Relaxed structures: amorphous La88Hf12 oxide

A learned potential made each cell by melting and quenching, and DFT then relaxed it at 0 K.

A cell of the glass, with its volume free (Hf5La34O61), relaxed in r2SCAN+rVV10:
100
Lattice="11.8592 0 0 0 11.8592 0 0 0 11.8592" pbc="T T T"
O 7.601 6.924 0.013
O 11.749 11.283 0.038
O 10.43 4.666 0.143
O 10.656 7.61 0.067
La 5.889 5.212 0.232
O 7.779 10.063 0.508
O 2.095 1.209 0.599
O 1.411 4.276 0.654
La 4.311 0.145 0.825
O 6.7 1.412 0.8
O 9.665 1.622 0.949
La 3.391 8.5 0.941
Hf 6.607 8.425 1.041
La 10.08 9.572 1.066
Hf 8.089 2.722 1.493
La 9.256 6.189 1.533
O 1.424 7.336 1.488
La 11.591 3.025 1.558
O 4.316 3.691 1.569
O 5.318 6.96 1.727
Hf 1.054 11.632 1.67
O 5.339 9.852 1.939
O 7.201 4.56 2.19
O 2.565 10.533 2.32
La 2.844 5.488 2.365
O 7.839 7.934 2.606
O 11.651 10.384 2.598
La 7.089 11.525 2.709
O 9.833 3.931 2.878
O 0.422 1.173 2.961
O 4.775 0.58 3.082
O 10.652 7.493 3.229
O 9.032 10.527 3.234
O 7.638 1.933 3.364
O 0.967 4.164 3.399
O 3.236 7.928 3.428
La 5.209 2.84 3.694
La 0.962 8.663 3.667
La 6.418 6.229 3.851
O 4.276 5.257 4.216
La 4.28 10.185 4.161
La 10.559 0.068 4.286
La 11.204 5.546 4.426
La 1.696 2.38 4.737
La 9.096 8.674 4.705
La 8.69 3.416 4.953
O 8.696 6.204 5.046
O 6.519 10.935 5.071
O 5.612 8.065 5.201
O 6.607 4.097 5.336
O 11.053 9.945 5.302
O 1.133 6.599 5.386
O 2.396 9.645 5.433
O 3.812 2.28 5.484
La 3.381 6.988 5.682
O 0.333 0.795 5.851
O 9.221 1.378 6.101
O 10.497 4.432 6.422
O 1.267 3.282 6.812
La 0.902 10.603 6.89
La 7.201 0.206 6.961
O 8.177 8.648 7.029
Hf 6.164 8.46 7.052
La 11.145 2.137 7.547
O 3.51 5.271 7.541
La 9.054 6.311 7.453
O 11.056 7.513 7.477
La 5.936 4.403 7.556
La 0.744 5.494 7.649
O 4.164 8.26 7.741
O 5.95 1.989 7.838
La 3.351 2.258 7.819
O 6.434 6.699 7.933
O 2.787 0.064 8.01
O 6.041 10.212 8.115
O 8.063 4.439 8.699
O 11.426 0.167 8.809
O 1.427 9.734 9.046
La 3.856 10.14 9.136
O 10.682 5.555 9.346
La 3.925 6.521 9.426
O 1.57 6.716 9.449
O 7.78 0.098 9.499
La 11.432 8.487 9.469
O 1.74 2.498 9.571
O 10.104 2.526 9.707
O 5.028 4.134 9.935
La 7.509 9.61 9.979
La 1.49 0.218 10.184
La 6.466 2.006 10.189
Hf 9.42 4.25 10.219
O 9.732 9.829 10.32
O 4.358 1.194 10.532
La 9.855 0.376 10.603
O 5.477 8.684 11.034
La 3.085 3.265 11.326
O 3.08 10.429 11.368
O 7.82 3.683 11.492
La 0.552 6.11 11.51
O 3.479 6.032 11.664

A cell of the glass, with its volume free (Hf5La34O61), relaxed in r2SCAN+rVV10:
100
Lattice="11.7234 0 0 0 11.7234 0 0 0 11.7234" pbc="T T T"
O 10.902 10.56 0.127
O 0.298 4.804 0.249
Hf 4.546 5.55 0.181
La 1.359 0.08 0.415
O 3.391 3.958 0.621
O 11.689 7.995 0.608
O 9.05 1.051 0.814
O 3.538 0.55 1.02
La 7.224 2.585 1.025
La 2.248 8.049 1.16
O 5.548 9.728 1.193
O 9.002 8.68 1.31
La 7.79 10.81 1.305
O 0.418 1.981 1.482
La 10.397 6.198 1.464
O 9.412 3.684 1.821
O 4.377 6.524 1.899
La 6.551 7.579 1.87
Hf 10.931 9.545 1.906
La 1.635 3.96 2.036
O 1.175 10.068 2.312
O 1.464 6.246 2.569
O 8.452 6.382 2.744
La 4.552 11.212 2.842
O 6.457 0.823 2.911
La 10.395 1.379 2.923
O 9.646 10.795 2.915
O 6.546 3.811 3.079
O 10.925 8.11 3.392
O 6.82 9.767 3.738
La 8.587 4.347 3.883
O 3.009 3.866 3.972
O 11.558 3.935 4.172
O 6.069 7.101 4.209
La 8.744 8.419 4.232
O 3.894 9.281 4.161
La 3.875 6.161 4.313
La 5.03 2.757 4.428
La 0.124 6.248 4.485
O 0.218 0.272 4.572
O 9.01 2.002 4.7
O 3.397 0.593 4.756
La 1.695 10.127 4.816
La 7.556 0.162 5.011
La 1.484 2.204 5.108
O 2.08 7.318 5.235
Hf 5.58 8.899 5.283
O 9.383 6.24 5.522
O 9.228 10.151 5.908
O 4.983 4.62 5.981
O 6.095 1.639 6.162
O 7.406 8.323 6.275
O 5.795 10.636 6.308
La 6.836 6.09 6.537
O 0.379 9.073 6.461
O 4.839 7.541 6.578
La 10.774 11.614 6.683
O 11.553 2.197 6.847
O 2.966 2.722 6.851
O 0.092 6.102 6.9
La 10.452 4.179 7.072
La 4.127 0.447 7.175
Hf 1.672 7.45 7.188
O 1.605 11.655 7.23
La 10.174 7.971 7.287
O 8.211 4.403 7.644
Hf 4.033 4.209 7.852
O 2.836 5.969 7.948
O 8.514 0.461 7.958
O 2.793 8.885 8.036
La 7.52 9.903 8.113
La 7.252 2.374 8.235
O 5.015 2.52 8.616
O 5.577 5.45 8.588
La 1.346 2.063 8.686
O 8.435 7.592 8.827
O 10.465 10.131 8.776
La 4.531 7.605 8.98
O 0.393 7.732 8.963
O 5.458 9.765 9.03
La 1.248 10.092 9.128
O 11.466 3.925 9.177
O 2.783 3.797 9.49
O 3.024 0.51 9.731
La 1.185 5.607 9.957
La 7.621 5.39 10.066
La 9.534 0.242 10.256
O 0.018 1.103 10.33
O 8.462 2.995 10.33
O 8.116 10.218 10.642
La 9.803 8.496 10.683
La 4.225 2.302 10.917
O 3.174 6.664 10.951
La 4.731 10.719 10.967
O 9.494 6.116 11.157
O 2.487 9.741 11.22
O 6.091 6.814 11.348
O 6.141 0.909 11.372
La 10.577 3.134 11.369
O 5.928 4.091 11.398

A cell of the glass, with its volume free (Hf5La34O61), relaxed in r2SCAN+rVV10:
100
Lattice="11.8162 0 0 0 11.8162 0 0 0 11.8162" pbc="T T T"
O 5.252 1.661 0.165
O 0.442 5.782 0.232
La 9.573 9.984 0.197
La 6.405 8.16 0.297
O 1.655 8.738 0.34
O 1.438 2.576 0.522
O 4.179 4.865 0.626
La 3.428 10.047 1.087
O 4.167 7.813 1.237
O 9.678 0.058 1.403
O 10.016 4.391 1.358
O 2.273 0.238 1.54
La 9.085 2.194 1.683
La 3.719 2.573 1.731
O 9.697 7.348 1.685
O 7.678 9.587 1.828
O 6.436 6.438 1.861
O 7.184 3.564 1.992
La 0.373 7.582 1.992
O 11.066 9.602 2.048
La 0.41 4.066 2.155
O 2.303 5.911 2.4
Hf 4.489 6.08 2.365
La 11.703 11.685 2.691
La 8.421 5.532 2.754
La 6.39 11.255 2.995
O 10.916 2.15 3.259
O 4.545 4.249 3.316
O 4.845 1.254 3.351
O 7.779 1.146 3.508
O 2.029 2.865 3.605
La 9.306 9.065 3.591
La 6.403 3.008 4.202
O 4.178 6.982 4.216
O 1.607 10.589 4.188
O 0.16 5.042 4.322
O 0.448 8.081 4.313
O 4.68 10.057 4.362
La 2.705 0.807 4.537
O 10.401 10.928 4.489
O 9.526 6.854 4.634
La 2.696 4.882 4.714
O 6.948 5.796 4.715
O 8.845 3.841 4.792
O 7.475 10.271 4.916
La 2.829 8.79 5.123
La 6.134 7.87 5.358
La 11.082 3.078 5.485
Hf 11.44 6.683 5.466
La 8.821 0.535 5.611
Hf 8.472 5.491 6.038
O 0.872 0.905 6.204
O 6.747 1.434 6.244
La 0.031 10.322 6.233
O 3.901 1.295 6.385
O 4.021 4.294 6.535
O 1.507 6.434 6.486
La 5.463 11.286 6.463
O 10.44 5.229 6.707
O 10.982 8.145 6.913
O 7.818 7.254 7.035
O 3.117 10.268 6.977
O 4.682 7.775 7.117
O 9.955 2.053 7.314
O 9.781 10.956 7.28
O 7.38 4.515 7.435
La 5.446 2.802 7.778
La 2.415 0.492 8.043
La 3.487 5.908 8.005
O 6.446 9.965 8.224
La 8.663 9.256 8.367
La 0.111 6.813 8.594
O 0.556 10.665 8.641
O 4.776 0.39 8.746
La 8.963 3.522 8.945
La 6.692 6.387 8.98
La 4.267 9.356 9.05
La 10.594 0.479 9.139
O 5.07 4.616 9.305
O 2.059 8.168 9.429
O 1.807 5.297 9.467
O 10.618 5.189 9.566
O 1.211 1.612 9.73
O 6.999 2.348 9.673
O 8.756 11.057 10.071
O 4.859 7.402 10.158
O 11.045 8.46 10.345
Hf 0.919 9.574 10.338
La 6.357 0.216 10.368
O 8.09 7.943 10.408
O 10.28 2.372 10.499
La 0.418 3.736 10.496
O 7.86 5.095 10.57
O 2.598 10.957 10.662
La 6.104 3.822 11.446
La 9.751 6.264 11.424
La 2.748 6.525 11.43
O 11.788 11.259 11.389
Hf 1.515 0.661 11.491
O 5.283 10.161 11.568
